Relaxed structures from a DFT study of interstitial C at the asymmetric 35.4° grain boundary (1 -4 1)/(-11 -4 5) (Σ27) in bcc W

They can include metastable forms and reference structures, such as a clean host or a free molecule. Learned potentials proposed many of the starting structures, and made any amorphous part.

The boundary with its guest (C2W242), relaxed in r2SCAN:
244
Lattice="10.5103 0 0.0063 0.4777 12.1613 -0.0037 4.8849 -2.0118 30.7408" pbc="T T T"
W 3.578 2.023 0.014
W 8.836 2.023 0.02
W 0.239 6.081 0
W 5.494 6.081 0
W 4.544 9.011 0.727
W 9.8 9.009 0.729
W 0.71 0.902 0.765
W 5.97 0.9 0.767
W 7.882 4.949 0.765
W 2.625 4.953 0.76
W 5.013 3.825 1.508
W 10.267 3.823 1.514
W 1.68 7.884 1.469
W 6.936 7.883 1.474
W 3.575 11.94 1.489
W 8.832 11.94 1.499
W 9.321 6.745 2.23
W 4.066 6.751 2.226
W 5.968 10.822 2.22
W 11.218 10.823 2.227
W 2.138 2.702 2.265
W 7.396 2.704 2.268
W 3.107 9.694 2.948
W 4.522 1.586 2.998
W 9.772 1.58 3.02
W 1.192 5.618 2.996
W 6.448 5.619 2.995
W 8.361 9.69 2.956
W 10.77 8.543 3.691
W 5.511 8.555 3.692
W 1.66 0.468 3.76
W 6.917 0.47 3.775
W 3.576 4.493 3.767
W 8.829 4.484 3.779
W 2.641 7.41 4.434
W 7.896 7.404 4.434
W 5.952 3.384 4.518
W 11.208 3.379 4.52
W 4.517 11.514 4.461
W 9.767 11.509 4.492
W 5.028 6.29 5.22
W 10.286 6.28 5.222
W 1.673 10.398 5.159
W 6.939 10.398 5.162
W 3.061 2.265 5.27
W 8.313 2.255 5.302
W 4.097 9.211 5.823
W 9.374 9.195 5.817
W 5.403 1.181 5.995
W 10.641 1.183 5.992
W 2.168 5.169 6.011
W 7.414 5.185 6.009
W 6.513 8.102 6.635
W 11.77 8.1 6.637
W 4.533 4.014 6.813
W 9.819 4.034 6.83
W 2.531 0.153 6.859
W 5.376 11.121 7.339
W 3.618 6.969 7.432
W 8.878 6.99 7.434
W 10.584 11.172 7.379
W 6.864 2.94 7.535
W 7.536 0.422 7.555
W 1.625 2.86 7.561
W 8 10.024 7.792
W 2.746 9.976 7.85
C 11.396 0.871 8.203
W 6.014 5.921 8.214
W 11.295 5.914 8.22
W 9.553 1.761 8.703
W 5.192 8.815 8.741
W 10.47 8.839 8.74
W 4.693 1.419 8.856
W 3.101 4.432 8.946
W 8.337 4.508 8.953
W 11.857 11.306 9.614
W 6.592 11.157 9.677
W 2.556 8.641 9.939
W 7.838 8.659 9.928
W 5.579 4.08 10.133
W 10.827 4.085 10.143
W 1.808 1.759 10.209
W 4.146 6.514 10.202
W 9.423 6.538 10.206
W 7.051 1.794 10.279
W 8.533 -0.552 10.544
W 3.284 -0.554 10.559
W 5.065 9.302 11.232
W 10.318 9.329 11.225
W 6.493 6.937 11.309
W 11.746 6.936 11.322
W 2.682 4.636 11.55
W 4.127 2.334 11.581
W 9.388 2.327 11.575
W 7.942 4.649 11.566
W 5.576 0.049 11.977
W 10.831 0.04 11.989
W 7.485 9.852 12.321
W 12.737 9.863 12.305
W 3.619 7.494 12.625
W 8.873 7.498 12.629
W 5.083 5.158 12.766
W 10.341 5.155 12.767
W 6.519 2.84 12.926
W 11.77 2.836 12.918
W 2.714 0.541 13.145
W 7.964 0.541 13.153
W 4.605 10.384 13.548
W 9.858 10.384 13.55
W 6.03 8.024 13.827
W 11.287 8.028 13.829
W 7.462 5.699 14.035
W 12.717 5.697 14.035
W 3.65 3.366 14.192
W 8.908 3.368 14.199
W 5.084 1.063 14.431
W 10.341 1.062 14.433
W 6.997 10.892 14.751
W 12.253 10.889 14.758
W 3.165 8.567 15.063
W 8.421 8.566 15.068
W 4.6 6.234 15.281
W 9.857 6.234 15.284
W 6.034 3.906 15.454
W 11.291 3.906 15.457
W 7.471 1.574 15.669
W 12.727 1.572 15.674
W 8.895 -0.752 15.987
W 3.638 -0.749 15.98
W 5.551 9.078 16.304
W 10.807 9.076 16.306
W 6.983 6.771 16.538
W 12.242 6.773 16.546
W 3.175 4.442 16.702
W 8.43 4.441 16.702
W 4.604 2.112 16.908
W 9.861 2.116 16.91
W 6.033 -0.244 17.188
W 11.287 -0.244 17.19
W 7.927 9.599 17.584
W 13.178 9.598 17.592
W 4.121 7.304 17.819
W 9.372 7.3 17.811
W 5.55 4.985 17.97
W 10.808 4.981 17.971
W 7.019 2.642 18.108
W 12.273 2.645 18.112
W 3.154 0.276 18.433
W 8.406 0.288 18.416
W 5.06 10.099 18.748
W 10.316 10.091 18.76
W 7.949 5.491 19.171
W 13.209 5.503 19.187
W 6.504 7.813 19.162
W 11.764 7.805 19.156
W 4.145 3.203 19.415
W 9.398 3.203 19.428
W 5.574 0.811 19.512
W 10.826 0.837 19.505
W 7.358 10.691 20.193
W 12.608 10.694 20.178
W 6.468 3.602 20.531
W 11.745 3.626 20.536
W 8.84 8.346 20.458
W 14.084 8.381 20.528
W 5.064 6.054 20.595
W 10.313 6.059 20.604
W 8.054 1.481 20.809
W 13.335 1.499 20.798
W 4.034 -1.166 21.123
W 9.3 -1.018 21.06
W 7.554 5.632 21.784
W 12.791 5.707 21.791
W 11.198 8.721 21.882
W 5.421 1.301 21.997
W 10.699 1.325 21.996
W 6.338 8.379 22.034
W 4.596 4.226 22.517
W 9.877 4.219 22.524
C 4.477 9.278 22.54
W 7.891 0.115 22.945
W 13.145 0.163 22.887
W 9.028 7.199 23.202
W 14.266 7.279 23.176
W 8.356 9.718 23.182
W 7.013 3.149 23.303
W 12.274 3.17 23.305
W 5.307 -1.032 23.358
W 10.516 -0.982 23.398
W 6.072 6.106 23.907
W 11.358 6.126 23.924
W 13.361 9.987 23.878
W 4.121 2.039 24.1
W 9.379 2.038 24.102
W 8.477 4.955 24.728
W 13.724 4.97 24.726
W 5.251 8.957 24.745
W 10.488 8.958 24.742
W 6.517 0.944 24.92
W 11.794 0.928 24.914
W 7.579 7.885 25.435
W 10.863 3.849 25.518
W 5.606 3.859 25.515
W 12.83 7.874 25.467
W 8.953 -0.258 25.575
W 14.218 -0.259 25.578
W 6.124 -1.369 26.245
W 4.683 6.76 26.217
W 9.939 6.755 26.219
W 11.374 -1.375 26.276
W 7.995 2.735 26.303
W 13.251 2.729 26.303
W 5.122 1.596 27.046
W 10.38 1.585 27.045
W 12.315 5.646 26.97
W 7.062 5.655 26.958
W 8.974 9.669 26.962
W 14.231 9.671 26.977
W 9.443 4.521 27.742
W 14.699 4.522 27.742
W 6.119 8.559 27.717
W 11.369 8.554 27.739
W 7.53 0.449 27.781
W 12.784 0.445 27.789
W 4.673 -0.683 28.511
W 9.924 -0.683 28.517
W 6.57 3.394 28.508
W 11.826 3.389 28.511
W 8.495 7.435 28.47
W 13.753 7.437 28.472
W 7.059 -1.8 29.239
W 12.316 -1.8 29.248
W 5.624 6.317 29.223
W 10.879 6.314 29.229
W 8.955 2.257 29.263
W 14.211 2.255 29.268
W 6.091 1.13 30.008
W 11.347 1.128 30.01
W 8.009 5.191 29.972
W 13.266 5.187 29.978
W 9.921 9.24 29.97
W 15.181 9.237 29.973
W 7.055 8.116 30.717
W 12.313 8.116 30.724

The clean boundary (W242), relaxed in r2SCAN:
242
Lattice="10.5103 0 0 0.4777 12.1613 0 4.9652 -1.8832 30.7141" pbc="T T T"
W 3.578 2.02 0.016
W 8.833 2.02 0.016
W 0.239 6.081 0
W 5.494 6.081 0
W 4.546 9.013 0.728
W 9.801 9.013 0.728
W 0.711 0.901 0.769
W 5.966 0.901 0.769
W 2.626 4.949 0.76
W 7.881 4.949 0.76
W 5.011 3.823 1.51
W 10.266 3.823 1.51
W 1.683 7.886 1.467
W 6.938 7.886 1.467
W 3.575 11.941 1.496
W 8.83 11.941 1.496
W 4.067 6.749 2.224
W 9.322 6.749 2.224
W 5.963 10.827 2.226
W 11.218 10.827 2.226
W 2.136 2.704 2.264
W 7.391 2.704 2.264
W 4.511 1.583 3.013
W 9.766 1.583 3.013
W 1.191 5.618 2.989
W 6.446 5.618 2.989
W 3.108 9.697 2.953
W 8.363 9.697 2.953
W 5.517 8.553 3.682
W 10.773 8.553 3.682
W 1.654 0.475 3.775
W 6.909 0.475 3.775
W 3.573 4.487 3.767
W 8.828 4.487 3.767
W 2.646 7.407 4.423
W 7.901 7.407 4.423
W 5.95 3.381 4.518
W 11.205 3.381 4.518
W 4.506 11.52 4.501
W 9.761 11.52 4.501
W 5.037 6.287 5.215
W 10.292 6.287 5.215
W 1.684 10.404 5.153
W 6.939 10.404 5.153
W 3.048 2.264 5.283
W 8.304 2.264 5.283
W 4.122 9.189 5.805
W 9.377 9.189 5.805
W 5.382 1.188 6.025
W 10.637 1.188 6.025
W 2.171 5.192 5.996
W 7.427 5.192 5.995
W 6.531 8.115 6.621
W 11.786 8.114 6.621
W 4.54 4.031 6.814
W 9.795 4.031 6.814
W 3.633 6.993 7.421
W 8.888 6.993 7.421
W 5.355 11.147 7.353
W 10.61 11.146 7.353
W 2.387 0.492 7.546
W 7.642 0.492 7.547
W 1.613 2.962 7.532
W 6.868 2.963 7.532
W 2.745 10.08 7.756
W 8 10.08 7.756
W 6.049 5.948 8.211
W 11.304 5.948 8.21
W 5.236 8.832 8.72
W 10.491 8.832 8.72
W 4.727 1.422 8.905
W 9.983 1.422 8.905
W 3.127 4.514 8.948
W 8.383 4.515 8.948
W 6.618 11.211 9.645
W 11.874 11.211 9.645
W 2.614 8.727 9.917
W 7.869 8.727 9.917
W 5.602 4.138 10.13
W 10.857 4.138 10.13
W 4.173 6.589 10.196
W 9.428 6.589 10.196
W 1.841 1.86 10.259
W 7.096 1.86 10.259
W 3.29 -0.477 10.554
W 8.545 -0.477 10.554
W 5.086 9.381 11.209
W 10.341 9.381 11.209
W 6.518 7.007 11.3
W 11.774 7.007 11.3
W 2.712 4.717 11.55
W 7.967 4.717 11.55
W 4.164 2.4 11.584
W 9.419 2.4 11.584
W 5.606 0.112 11.96
W 10.861 0.112 11.96
W 7.512 9.92 12.306
W 12.768 9.92 12.306
W 3.648 7.568 12.616
W 8.903 7.568 12.616
W 5.114 5.227 12.754
W 10.369 5.227 12.754
W 6.548 2.908 12.915
W 11.804 2.908 12.915
W 2.741 0.608 13.14
W 7.996 0.608 13.14
W 4.636 10.454 13.532
W 9.892 10.454 13.532
W 6.061 8.095 13.813
W 11.316 8.095 13.813
W 7.492 5.767 14.022
W 12.747 5.767 14.022
W 3.682 3.437 14.185
W 8.938 3.437 14.185
W 5.117 1.129 14.418
W 10.372 1.129 14.418
W 7.029 10.958 14.742
W 12.284 10.958 14.742
W 3.195 8.635 15.055
W 8.45 8.635 15.055
W 4.632 6.305 15.271
W 9.887 6.305 15.271
W 6.066 3.973 15.443
W 11.321 3.973 15.443
W 7.503 1.643 15.659
W 12.758 1.643 15.659
W 3.67 -0.68 15.972
W 8.925 -0.68 15.972
W 5.581 9.149 16.296
W 10.836 9.149 16.296
W 7.016 6.842 16.529
W 12.271 6.842 16.529
W 3.206 4.511 16.692
W 8.461 4.511 16.692
W 4.637 2.183 16.901
W 9.893 2.183 16.901
W 6.062 -0.176 17.182
W 11.317 -0.176 17.182
W 7.957 9.67 17.574
W 13.212 9.67 17.574
W 4.15 7.37 17.799
W 9.405 7.37 17.799
W 5.584 5.051 17.96
W 10.839 5.051 17.961
W 7.05 2.71 18.099
W 12.305 2.71 18.099
W 3.186 0.358 18.409
W 8.441 0.358 18.409
W 5.092 10.166 18.754
W 10.347 10.166 18.754
W 6.534 7.878 19.13
W 11.789 7.878 19.13
W 7.986 5.561 19.165
W 13.241 5.561 19.164
W 4.18 3.271 19.414
W 9.435 3.271 19.414
W 5.612 0.897 19.506
W 10.867 0.897 19.506
W 7.408 10.755 20.16
W 12.663 10.755 20.16
W 6.525 3.689 20.518
W 11.78 3.689 20.519
W 8.857 8.418 20.455
W 14.112 8.418 20.455
W 5.096 6.14 20.584
W 10.351 6.14 20.584
W 8.084 1.551 20.797
W 13.339 1.551 20.797
W 4.08 -0.933 21.069
W 9.335 -0.933 21.069
W 7.571 5.763 21.766
W 12.826 5.764 21.766
W 5.971 8.856 21.809
W 11.226 8.856 21.81
W 5.462 1.446 21.994
W 10.718 1.446 21.994
W 4.649 4.33 22.504
W 9.904 4.33 22.504
W 7.953 0.198 22.958
W 13.208 0.198 22.958
W 9.085 7.315 23.182
W 14.34 7.316 23.182
W 8.311 9.786 23.167
W 13.566 9.786 23.168
W 7.065 3.285 23.293
W 12.321 3.285 23.293
W 5.343 -0.868 23.362
W 10.598 -0.869 23.361
W 6.158 6.247 23.9
W 11.413 6.247 23.9
W 4.167 2.164 24.093
W 9.422 2.163 24.093
W 8.527 5.086 24.719
W 13.782 5.086 24.719
W 5.316 9.09 24.689
W 10.571 9.09 24.689
W 6.576 1.089 24.909
W 11.831 1.089 24.909
W 7.65 8.014 25.431
W 12.905 8.014 25.431
W 5.661 3.991 25.499
W 10.917 3.991 25.499
W 9.014 -0.126 25.561
W 14.27 -0.126 25.561
W 6.192 -1.242 26.213
W 11.447 -1.242 26.213
W 4.748 6.897 26.196
W 10.003 6.897 26.196
W 8.052 2.871 26.291
W 13.307 2.871 26.291
W 7.125 5.791 26.947
W 12.38 5.791 26.947
W 9.044 9.804 26.939
W 14.3 9.804 26.939
W 5.181 1.725 27.033
W 10.436 1.725 27.033
W 9.507 4.66 27.725
W 14.763 4.66 27.725
W 6.187 8.695 27.701
W 11.442 8.695 27.701
W 7.59 0.581 27.761
W 12.845 0.581 27.761
W 4.736 -0.549 28.489
W 9.991 -0.549 28.489
W 6.631 3.53 28.49
W 11.886 3.53 28.49
W 8.562 7.574 28.45
W 13.817 7.574 28.45
W 7.124 -1.663 29.219
W 12.379 -1.663 29.219
W 9.015 2.392 29.247
W 14.27 2.392 29.247
W 5.687 6.455 29.204
W 10.943 6.455 29.204
W 9.988 9.377 29.945
W 15.243 9.377 29.945
W 6.152 1.265 29.986
W 11.407 1.265 29.986
W 8.072 5.33 29.954
W 13.327 5.33 29.954
W 7.12 8.259 30.698
W 12.376 8.259 30.698
